Relaxed surfaces of Cs2Zr9C6Te2Bi2 (R-3)

Miller indices refer to the conventional cell with roughly a = 5.9 Å, c = 47.4 Å. A slab's termination, or an adsorbate's site, needn't be the most stable one. Unless it was free, the lattice is the bulk crystal's, which may come from another functional.

A (0001) slab (2 Bi, 6 C, 2 Cs, 2 Te and 9 Zr atoms, net moment 1.3 μB), relaxed in r2SCAN:
21
Lattice="5.8941 0 0 -2.947 5.1044 0 0 0 29.714" pbc="T T F"
Cs 0 0 8.215
Bi 0 3.403 9.925
Te 2.947 1.701 10.02
Zr 3.915 0.005 12.304
Zr 0.994 1.712 12.304
Zr 3.932 3.388 12.304
C -0.99 1.717 13.454
C 1.955 3.388 13.454
C -0.965 5.103 13.454
Zr 0 0 14.857
Zr 2.947 1.701 14.859
Zr 0 3.403 14.855
C 3.912 0.001 16.26
C 0.992 1.716 16.26
C 3.937 3.387 16.26
Zr -0.985 1.716 17.41
Zr 1.953 3.393 17.41
Zr -0.968 5.1 17.41
Te 0 3.403 19.694
Bi 2.947 1.701 19.789
Cs 0 0 21.499

A (0001) slab with Bi2Cs4Te4 beyond the crystal's formula (6 Bi, 12 C, 8 Cs, 8 Te and 18 Zr atoms, net moment 1 μB), relaxed in r2SCAN:
52
Lattice="5.8941 0 0 0 10.2088 0 0 0 38.0059" pbc="T T F"
Cs 2.158 2.169 7.127
Bi 2.668 8.519 8.043
Te 5.159 10.034 8.243
Te 3.053 5.633 8.259
Cs 0.002 6.843 10.116
Cs 5.875 0.172 12.083
Cs 2.948 4.962 12.215
Bi 2.955 8.467 14.037
Bi 5.889 3.449 14.08
Te 2.94 1.656 14.177
Te 5.893 6.856 14.153
Zr 0.992 1.716 16.446
Zr 3.933 3.384 16.445
Zr 0.966 5.115 16.45
Zr 3.94 6.815 16.455
Zr 0.989 8.495 16.455
Zr 3.913 10.205 16.45
C 1.982 0 17.599
C 4.901 1.714 17.596
C 1.953 3.39 17.595
C 4.928 5.104 17.6
C 1.958 6.823 17.603
C 4.906 8.491 17.603
Zr 0 0 19.003
Zr 2.945 1.701 18.999
Zr 5.891 3.403 18.999
Zr 2.947 5.104 19.003
Zr 0.003 6.806 19.007
Zr 2.949 8.508 19.007
C 3.912 0 20.407
C 0.988 1.718 20.403
C 3.936 3.385 20.403
C 0.966 5.105 20.406
C 3.941 6.819 20.411
C 0.993 8.495 20.41
Zr 1.981 0.004 21.556
Zr 4.905 1.714 21.551
Zr 1.954 3.394 21.551
Zr 4.928 5.094 21.556
Zr 1.961 6.825 21.561
Zr 4.902 8.492 21.56
Te 2.954 8.553 23.829
Te 0.001 3.352 23.853
Bi 0.005 6.759 23.926
Bi 2.939 1.742 23.969
Cs 2.946 5.247 25.791
Cs 0.019 10.037 25.923
Cs 5.893 3.366 27.89
Te 2.842 4.576 29.747
Te 0.736 0.174 29.763
Bi 3.226 1.69 29.963
Cs 3.736 8.04 30.879

A (0001) slab with C6Te2Zr9 beyond the crystal's formula (6 Bi, 24 C, 6 Cs, 8 Te and 36 Zr atoms, net moment 3.6 μB), relaxed in r2SCAN:
80
Lattice="5.8941 0 0 0 10.2088 0 0 0 45.3655" pbc="T T F"
Cs 5.809 0.062 8.279
Bi 2.841 8.301 9.957
Te 2.835 1.883 10.063
Te 5.048 5.134 10.089
Zr 0.994 1.709 12.316
Zr 3.941 3.419 12.301
Zr 0.948 5.127 12.341
Zr 3.923 6.817 12.316
Zr 0.988 8.505 12.309
Zr 3.901 10.204 12.275
C 1.944 0.013 13.428
C 4.889 1.716 13.425
C 1.96 3.409 13.433
C 4.882 8.512 13.44
C 4.941 5.116 13.524
C 1.953 6.823 13.457
Zr 5.87 0.01 14.848
Zr 2.946 1.711 14.849
Zr 5.888 3.411 14.861
Zr 2.949 5.115 14.86
Zr 5.883 6.822 14.868
Zr 2.938 8.52 14.857
C 3.902 0.013 16.256
C 0.985 1.727 16.261
C 3.933 3.396 16.264
C 0.958 5.116 16.274
C 3.934 6.833 16.27
C 0.98 8.505 16.262
Zr 1.978 0.008 17.406
Zr 4.899 1.729 17.405
Zr 1.949 3.399 17.407
Zr 4.92 5.111 17.412
Zr 1.952 6.837 17.411
Zr 4.89 8.51 17.407
Te 0.002 3.411 19.697
Te 2.949 8.509 19.697
Bi 2.941 1.699 19.792
Bi 5.883 6.798 19.797
Cs 5.892 0.002 21.53
Cs 2.945 5.104 21.531
Cs 0.002 3.403 23.834
Cs 2.949 8.505 23.835
Bi 2.958 1.709 25.569
Bi 0.006 6.808 25.573
Te 2.945 5.096 25.668
Te 5.892 10.207 25.669
Zr 0.995 1.67 27.954
Zr 3.921 3.396 27.953
Zr 0.998 5.108 27.959
Zr 3.942 6.778 27.96
Zr 0.969 8.5 27.959
Zr 3.951 10.206 27.959
C 1.967 0.003 29.103
C 4.907 1.675 29.096
C 1.989 3.391 29.092
C 4.908 5.112 29.102
C 1.962 6.781 29.104
C 4.94 8.494 29.11
Zr 2.958 1.685 30.498
Zr 5.892 3.392 30.505
Zr 2.953 5.096 30.504
Zr 0.001 6.797 30.517
Zr 2.971 8.498 30.518
Zr 0.009 10.196 30.509
C 3.9 3.392 31.842
C 0.994 1.685 31.908
C 0.987 5.098 31.932
C 3.952 6.792 31.941
C 1.003 8.495 31.938
C 3.959 10.204 31.926
Zr 4.918 1.69 33.05
Zr 1.999 3.38 33.025
Zr 1.953 6.798 33.049
Zr 1.96 0.002 33.057
Zr 4.9 5.089 33.064
Zr 4.94 8.512 33.091
Te 3.793 3.374 35.277
Te 0.112 6.625 35.303
Bi 0.106 0.207 35.408
Cs 3.032 8.446 37.086

A (0001) slab with Bi2C6Te2Zr9 beyond the crystal's formula (8 Bi, 24 C, 6 Cs, 8 Te and 36 Zr atoms, net moment 4.3 μB), relaxed in r2SCAN:
82
Lattice="5.8941 0 0 0 10.2088 0 0 0 45.3655" pbc="T T F"
Cs 0.001 10.203 8.073
Bi 0.003 3.448 9.871
Bi 2.941 8.454 9.898
Te 2.95 1.736 10.011
Te 5.889 6.775 10.008
Zr 3.901 0.004 12.298
Zr 0.993 1.723 12.302
Zr 3.938 3.382 12.307
Zr 0.95 5.108 12.309
Zr 3.941 6.829 12.308
Zr 0.986 8.485 12.303
C 1.975 0.003 13.45
C 4.898 1.716 13.451
C 1.956 3.39 13.454
C 4.925 5.107 13.458
C 1.952 6.821 13.456
C 4.9 8.495 13.454
Zr 5.889 0.001 14.852
Zr 2.943 1.703 14.858
Zr 5.891 3.403 14.86
Zr 2.944 5.106 14.853
Zr 5.891 6.807 14.861
Zr 2.943 8.51 14.858
C 3.91 0.003 16.261
C 0.988 1.716 16.262
C 3.933 3.389 16.262
C 0.963 5.107 16.263
C 3.935 6.821 16.262
C 0.986 8.495 16.262
Zr 4.904 1.717 17.41
Zr 1.952 3.393 17.41
Zr 4.922 5.102 17.409
Zr 1.957 6.822 17.41
Zr 4.898 8.498 17.41
Zr 1.975 10.207 17.409
Te 0.001 3.407 19.695
Te 2.946 8.511 19.695
Bi 2.946 1.697 19.794
Bi 5.891 6.802 19.793
Cs 0 0 21.526
Cs 2.947 5.104 21.526
Cs 0.001 3.403 23.84
Cs 2.947 8.507 23.84
Bi 2.95 1.705 25.572
Bi 0.001 6.81 25.572
Te 2.947 5.1 25.671
Te 0.001 10.205 25.671
Zr 3.943 0.009 27.956
Zr 0.99 1.685 27.956
Zr 3.919 3.405 27.956
Zr 0.995 5.115 27.956
Zr 3.937 6.79 27.956
Zr 0.972 8.509 27.957
C 1.961 0.013 29.103
C 4.907 1.686 29.103
C 1.984 3.4 29.103
C 4.908 5.118 29.103
C 1.959 6.791 29.103
C 4.931 8.505 29.105
Zr 2.95 1.7 30.505
Zr 0.003 3.401 30.513
Zr 2.95 5.104 30.505
Zr 0.004 6.805 30.508
Zr 2.952 8.506 30.514
Zr 0.004 10.206 30.507
C 3.941 0.013 31.912
C 0.995 1.687 31.909
C 3.916 3.401 31.907
C 0.991 5.118 31.912
C 3.943 6.792 31.914
C 0.972 8.504 31.915
Zr 1.961 0.022 33.063
Zr 4.9 1.678 33.057
Zr 1.997 3.399 33.056
Zr 4.903 5.126 33.058
Zr 1.954 6.785 33.064
Zr 4.94 8.503 33.067
Te 2.952 1.732 35.358
Te 5.891 6.772 35.355
Bi 0.006 0.054 35.468
Bi 2.944 5.06 35.494
Cs 2.946 8.513 37.293

A (0001) slab with C6Cs2Te2Zr9 beyond the crystal's formula (6 Bi, 24 C, 8 Cs, 8 Te and 36 Zr atoms, net moment 5.2 μB), relaxed in r2SCAN:
82
Lattice="5.8941 0 0 0 10.2088 0 0 0 45.3655" pbc="T T F"
Cs 2.308 5.094 8.063
Cs 5.767 0.057 8.436
Bi 2.805 8.289 9.939
Te 2.79 1.907 10.032
Te 5.225 5.044 10.07
Zr 0.986 1.702 12.327
Zr 3.933 3.426 12.302
Zr 3.925 6.794 12.298
Zr 0.987 8.507 12.317
Zr 3.905 10.204 12.262
Zr 0.987 5.125 12.375
C 1.947 0.007 13.422
C 4.888 1.715 13.415
C 1.963 3.399 13.45
C 4.882 8.507 13.419
C 4.946 5.111 13.511
C 1.97 6.83 13.467
Zr 5.871 0.005 14.849
Zr 2.947 1.705 14.847
Zr 2.944 8.519 14.847
Zr 5.89 3.406 14.864
Zr 2.958 5.112 14.864
Zr 5.886 6.821 14.866
C 3.905 0.01 16.255
C 0.987 1.72 16.26
C 3.936 3.391 16.265
C 0.962 5.113 16.272
C 3.939 6.83 16.268
C 0.982 8.501 16.258
Zr 1.979 0.002 17.404
Zr 4.902 1.723 17.405
Zr 1.953 3.396 17.406
Zr 4.924 5.108 17.411
Zr 1.957 6.832 17.407
Zr 4.893 8.506 17.404
Te 0.002 3.411 19.697
Te 2.948 8.506 19.695
Bi 2.941 1.701 19.792
Bi 5.888 6.803 19.794
Cs 5.891 0.002 21.528
Cs 2.945 5.104 21.528
Cs 0.002 3.403 23.837
Cs 2.95 8.505 23.837
Bi 2.953 1.704 25.571
Bi 0.006 6.806 25.574
Te 5.893 0.002 25.67
Te 2.945 5.096 25.669
Zr 3.948 0.001 27.962
Zr 0.99 1.675 27.959
Zr 3.917 3.4 27.955
Zr 0.994 5.111 27.959
Zr 3.939 6.784 27.961
Zr 0.968 8.505 27.962
C 1.965 0.006 29.107
C 4.902 1.677 29.098
C 1.985 3.394 29.094
C 4.905 5.117 29.101
C 1.96 6.787 29.105
C 4.936 8.498 29.111
Zr 2.955 1.687 30.499
Zr 5.883 3.396 30.502
Zr 2.951 5.101 30.501
Zr 0 6.802 30.518
Zr 2.971 8.502 30.517
Zr 0.003 10.197 30.518
C 3.959 0.001 31.946
C 0.977 1.677 31.898
C 3.895 3.396 31.855
C 0.984 5.108 31.916
C 1 8.501 31.944
C 3.954 6.792 31.951
Zr 1.96 0.001 33.049
Zr 1.96 3.383 32.99
Zr 1.961 6.806 33.038
Zr 4.916 1.713 33.068
Zr 4.908 5.081 33.063
Zr 4.936 8.512 33.104
Te 3.616 3.463 35.295
Te 0.157 6.601 35.333
Bi 0.142 0.218 35.427
Cs 3.074 8.45 36.929
Cs 0.639 3.414 37.303
